Relaxed structures: I41md NbP(001) on P212121 Ag2GeO3(001)

6 cells of NbP(001) on 2 of Ag2GeO3(001), with [1-10] along [100]; the film is strained by −1.4% and −2.0% in the plane and +1.6% along its normal. The learned potential PET-MAD placed the film on the substrate, for up to three pairs of terminations. DFT then relaxed up to 6 Å on each side of the interface, with the rest of the substrate held and the rest of the film rigid, and the same atoms of each slab alone.

The interface (40 Ag, 20 Ge, 30 Nb, 60 O and 30 P atoms), relaxed in r2SCAN+rVV10:
180
Lattice="4.6517 0 0 0 13.8612 0 0 0 53.76" pbc="T T F"
O 1.116 6.432 7.085
O 1.116 13.362 7.085
Ag 2.29 1.195 7.718
Ag 2.29 8.126 7.718
Ag 4.606 2.594 8.48
Ge 0.316 6.095 8.538
Ag 4.606 9.525 8.48
Ge 0.316 13.026 8.538
O 3.809 4.724 8.58
O 3.809 11.655 8.58
O 4.15 0.563 9.195
O 4.15 7.494 9.195
O 2.001 2.812 9.481
O 2.001 9.742 9.481
Ge 2.62 4.372 9.881
O 1.409 5.653 9.918
Ge 2.62 11.303 9.881
O 1.409 12.584 9.918
Ag 2.786 0.8 10.766
Ag 2.786 7.731 10.766
O 3.319 4.382 11.501
O 3.319 11.313 11.501
Ag 0.125 2.71 11.711
Ag 0.125 9.64 11.711
Ag 4.636 6.12 12.152
Ag 4.636 13.051 12.152
O 1.399 0.975 12.364
O 1.399 7.906 12.364
Ag 1.905 4.347 13.265
Ag 1.905 11.278 13.265
Ge 2.22 0.901 13.91
O 3.365 2.278 13.943
Ge 2.22 7.832 13.91
O 3.365 9.209 13.943
O 3.014 6.319 14.169
O 3.014 13.249 14.169
O 0.688 4.077 14.994
O 0.688 11.008 14.994
O 1.039 1.187 15.219
O 1.039 8.118 15.219
Ge 4.545 2.564 15.253
Ge 4.545 9.494 15.253
Ag 4.231 6.049 15.898
Ag 4.231 12.979 15.898
O 3.725 2.49 16.799
O 3.725 9.421 16.799
Ag 2.239 4.202 16.949
Ag 2.239 11.133 16.949
Ag 2.413 0.737 17.458
Ag 2.413 7.667 17.458
O 0.927 5.955 17.608
O 0.927 12.886 17.608
Ag 0.421 2.583 18.509
Ag 0.421 9.514 18.509
O 3.612 4.653 19.188
Ge 0.106 6.029 19.154
O 3.612 11.583 19.188
Ge 0.106 12.96 19.154
O 3.964 0.612 19.413
O 3.964 7.542 19.413
O 1.638 2.853 20.239
O 1.638 9.784 20.239
Ge 2.432 4.367 20.498
O 1.286 5.743 20.464
Ge 2.432 11.297 20.498
O 1.286 12.674 20.464
Ag 2.747 0.882 21.142
Ag 2.747 7.812 21.142
O 3.252 4.44 22.043
O 3.252 11.371 22.043
Ag 0.087 2.728 22.193
Ag 0.087 9.659 22.193
Ag 4.565 6.194 22.703
Ag 4.565 13.124 22.703
O 1.399 0.975 22.853
O 1.399 7.906 22.853
Ag 1.905 4.347 23.754
Ag 1.905 11.278 23.754
Ge 2.22 0.901 24.398
O 3.365 2.278 24.432
Ge 2.22 7.832 24.398
O 3.365 9.209 24.432
O 3.014 6.319 24.657
O 3.014 13.249 24.657
O 0.688 4.077 25.483
O 0.688 11.008 25.483
O 1.039 1.187 25.708
Ge 4.545 2.564 25.742
O 1.039 8.118 25.708
Ge 4.545 9.494 25.742
Ag 4.231 6.049 26.387
Ag 4.231 12.979 26.387
O 3.686 2.483 27.264
O 3.661 9.445 27.251
Ag 2.267 4.219 27.401
Ag 2.238 11.201 27.437
Ag 2.508 0.706 28.026
Ag 2.458 7.636 28.003
O 0.954 5.905 28.097
O 0.956 12.949 28.166
Ag 0.451 2.538 28.877
Ag 0.424 9.491 28.884
Ge 0.177 5.995 29.657
O 3.749 4.571 29.79
O 3.858 11.558 29.815
Ge 0.226 13.012 29.759
O 4.007 7.477 29.937
O 4.02 0.591 30.146
O 1.982 9.682 30.338
O 1.785 2.736 30.524
Ge 2.441 4.276 30.935
Ge 2.569 11.181 30.942
O 1.358 5.669 30.96
O 1.462 12.583 31.006
Ag 0.13 2.058 31.959
Ag 0.841 8.859 32.021
Ag 2.419 0.601 32.12
Ag 3.213 7.41 32.051
O 3.002 4.156 32.614
O 3.06 11.139 32.647
Nb 1.947 2.911 34.125
Nb 3.943 5.331 34.109
Nb 4.008 9.854 34.154
Nb 1.981 12.246 34.159
Nb 4.246 0.668 34.317
Nb 1.686 7.599 34.354
P 4.261 3.002 35.141
P 1.666 5.248 35.126
P 1.917 0.663 35.204
P 4.017 7.578 35.209
P 1.699 9.916 35.167
P 4.253 12.193 35.15
Nb 2.966 4.125 37.04
Nb 0.669 1.816 37.089
Nb 0.608 6.434 37.089
Nb 2.925 8.757 37.103
Nb 0.653 11.059 37.095
Nb 3.017 13.358 37.096
P 2.995 1.82 38.068
P 0.64 4.125 38.066
P 2.938 6.431 38.068
P 0.612 8.747 38.077
P 2.978 11.057 38.075
P 0.681 13.366 38.078
Nb 1.807 0.662 39.992
Nb 4.133 2.972 39.992
Nb 1.807 5.282 39.992
Nb 4.133 7.593 39.992
Nb 1.807 9.903 39.992
Nb 4.133 12.213 39.992
P 4.135 0.662 40.966
P 1.809 2.972 40.966
P 4.135 5.283 40.966
P 1.809 7.593 40.966
P 4.135 9.903 40.966
P 1.809 12.213 40.966
Nb 2.974 1.819 42.868
Nb 0.648 4.129 42.868
Nb 2.974 6.439 42.868
Nb 0.648 8.749 42.868
Nb 2.974 11.059 42.868
Nb 0.648 13.37 42.868
P 0.648 1.819 43.861
P 2.974 4.129 43.861
P 0.648 6.439 43.861
P 2.974 8.75 43.861
P 0.648 11.06 43.861
P 2.974 13.37 43.861
Nb 4.137 0.666 45.805
Nb 1.812 2.977 45.805
Nb 4.137 5.287 45.805
Nb 1.812 7.597 45.805
Nb 4.137 9.907 45.805
Nb 1.812 12.217 45.805
P 1.81 0.666 46.734
P 4.136 2.976 46.734
P 1.81 5.287 46.734
P 4.136 7.597 46.734
P 1.81 9.907 46.734
P 4.136 12.217 46.734

The strained slab of I41md NbP(001) alone (30 Nb and 30 P atoms), relaxed in r2SCAN+rVV10:
60
Lattice="4.6517 0 0 0 13.8612 0 0 0 25.6" pbc="T T F"
Nb 4.167 0.673 6.553
Nb 1.845 2.981 6.553
Nb 4.167 5.293 6.553
Nb 1.845 7.602 6.553
Nb 4.167 9.914 6.553
Nb 1.845 12.222 6.553
P 1.842 0.671 7.418
P 4.17 2.983 7.419
P 1.842 5.292 7.418
P 4.17 7.603 7.418
P 1.842 9.912 7.418
P 4.17 12.224 7.418
Nb 0.68 1.827 9.336
Nb 3.006 4.137 9.336
Nb 0.68 6.448 9.336
Nb 3.006 8.758 9.336
Nb 0.68 11.068 9.336
Nb 3.006 13.378 9.336
P 3.006 1.827 10.325
P 0.68 4.137 10.326
P 3.006 6.448 10.325
P 0.68 8.758 10.326
P 3.006 11.068 10.325
P 0.68 13.378 10.326
Nb 1.843 0.672 12.233
Nb 4.169 2.982 12.233
Nb 1.843 5.293 12.233
Nb 4.169 7.603 12.233
Nb 1.843 9.913 12.233
Nb 4.169 12.223 12.233
P 4.17 0.672 13.207
P 1.845 2.983 13.207
P 4.17 5.293 13.207
P 1.845 7.603 13.207
P 4.17 9.913 13.207
P 1.845 12.223 13.207
Nb 3.01 1.829 15.109
Nb 0.684 4.139 15.109
Nb 3.01 6.449 15.109
Nb 0.684 8.759 15.109
Nb 3.01 11.07 15.109
Nb 0.684 13.38 15.109
P 0.684 1.829 16.102
P 3.01 4.139 16.102
P 0.684 6.45 16.102
P 3.01 8.76 16.102
P 0.684 11.07 16.102
P 3.01 13.38 16.102
Nb 4.173 0.677 18.045
Nb 1.847 2.987 18.045
Nb 4.173 5.297 18.045
Nb 1.847 7.607 18.045
Nb 4.173 9.917 18.045
Nb 1.847 12.228 18.045
P 1.846 0.676 18.974
P 4.172 2.987 18.974
P 1.846 5.297 18.974
P 4.172 7.607 18.974
P 1.846 9.917 18.974
P 4.172 12.227 18.974
